Relaxed surfaces of ZnSnAs2 (I-42d)

Miller indices refer to the conventional cell with roughly a = 5.8 Å, c = 11.6 Å. A slab's termination, or an adsorbate's site, needn't be the most stable one. Unless it was free, the lattice is the bulk crystal's, which may come from another functional.

A (101) slab (48 As, 24 Sn and 24 Zn atoms), relaxed in r2SCAN+rVV10:
96
Lattice="11.6726 0 0 5.8363 13.0955 0 0 0 29.9539" pbc="T T F"
As 0.962 1.608 7.226
As 6.799 1.606 7.224
As 10.876 13.06 7.904
As 16.714 13.06 7.904
Zn 6.223 3.752 8.207
Zn 12.058 3.753 8.211
As 7.302 6.039 8.283
As 13.139 6.039 8.284
Zn 8.837 8.119 8.287
Zn 14.673 8.12 8.286
Sn 2.979 1.384 8.98
Sn 8.815 1.383 8.98
Sn 5.491 7.836 9.063
Sn 11.327 7.833 9.065
As 7.326 9.663 9.571
As 13.161 9.662 9.571
As 4.389 3.461 9.757
As 10.223 3.461 9.759
Sn 5.974 11.933 10.156
Sn 11.81 11.933 10.156
Sn 2.787 5.373 10.502
Sn 8.62 5.373 10.503
As 1.617 0.743 11.133
As 7.452 0.743 11.133
As 4.353 7.257 11.341
As 10.187 7.256 11.343
Zn 5.837 2.58 11.595
Zn 11.673 2.58 11.595
Zn 8.672 9.165 11.613
Zn 14.507 9.164 11.612
As 10.126 11.132 12.095
As 15.962 11.131 12.094
As 7.086 4.535 12.417
As 12.925 4.535 12.416
Zn 14.689 13.05 12.947
Zn 8.853 13.05 12.947
Zn 5.836 6.524 13.114
Zn 11.672 6.523 13.113
As 4.435 1.874 13.483
As 10.27 1.874 13.483
As 7.309 8.426 13.54
As 13.146 8.425 13.54
Sn 5.791 10.442 14.167
Sn 11.628 10.442 14.167
Sn 2.975 3.892 14.289
Sn 8.811 3.893 14.289
As 7.419 12.39 14.815
As 13.255 12.39 14.814
As 4.501 5.887 15.04
As 10.337 5.887 15.039
Sn 5.893 1.288 15.565
Sn 11.729 1.289 15.565
Sn 8.71 7.834 15.688
Sn 14.546 7.835 15.687
As 4.391 9.851 16.314
As 10.228 9.851 16.315
As 1.516 3.307 16.371
As 7.353 3.307 16.371
Zn 8.754 11.753 16.741
Zn 14.59 11.753 16.741
Zn 5.934 5.226 16.908
Zn 11.77 5.227 16.907
As 4.169 0.646 17.438
As 10.005 0.646 17.437
As 7.208 7.145 17.76
As 13.044 7.145 17.76
Zn 5.753 9.111 18.241
Zn 11.59 9.112 18.242
Zn 2.918 2.601 18.259
Zn 8.755 2.601 18.259
As 7.269 11.02 18.511
As 13.106 11.02 18.513
As 4.534 4.437 18.721
As 10.37 4.439 18.721
Sn 11.541 12.903 19.352
Sn 17.376 12.903 19.351
Sn 3.056 6.343 19.698
Sn 8.891 6.344 19.7
As 1.469 1.72 20.096
As 7.307 1.72 20.097
As 4.407 8.612 20.283
As 10.243 8.616 20.283
Sn 8.408 10.444 20.79
Sn 14.245 10.44 20.791
Sn 5.897 3.797 20.875
Sn 11.733 3.797 20.874
Zn 3.303 1.429 21.645
Zn 9.14 1.427 21.646
Zn 5.919 10.155 21.566
Zn 11.755 10.158 21.569
As 10.221 12.239 21.57
As 16.056 12.236 21.57
As 13.794 5.216 21.949
As 7.958 5.217 21.953
As 3.879 3.574 22.629
As 9.716 3.573 22.629
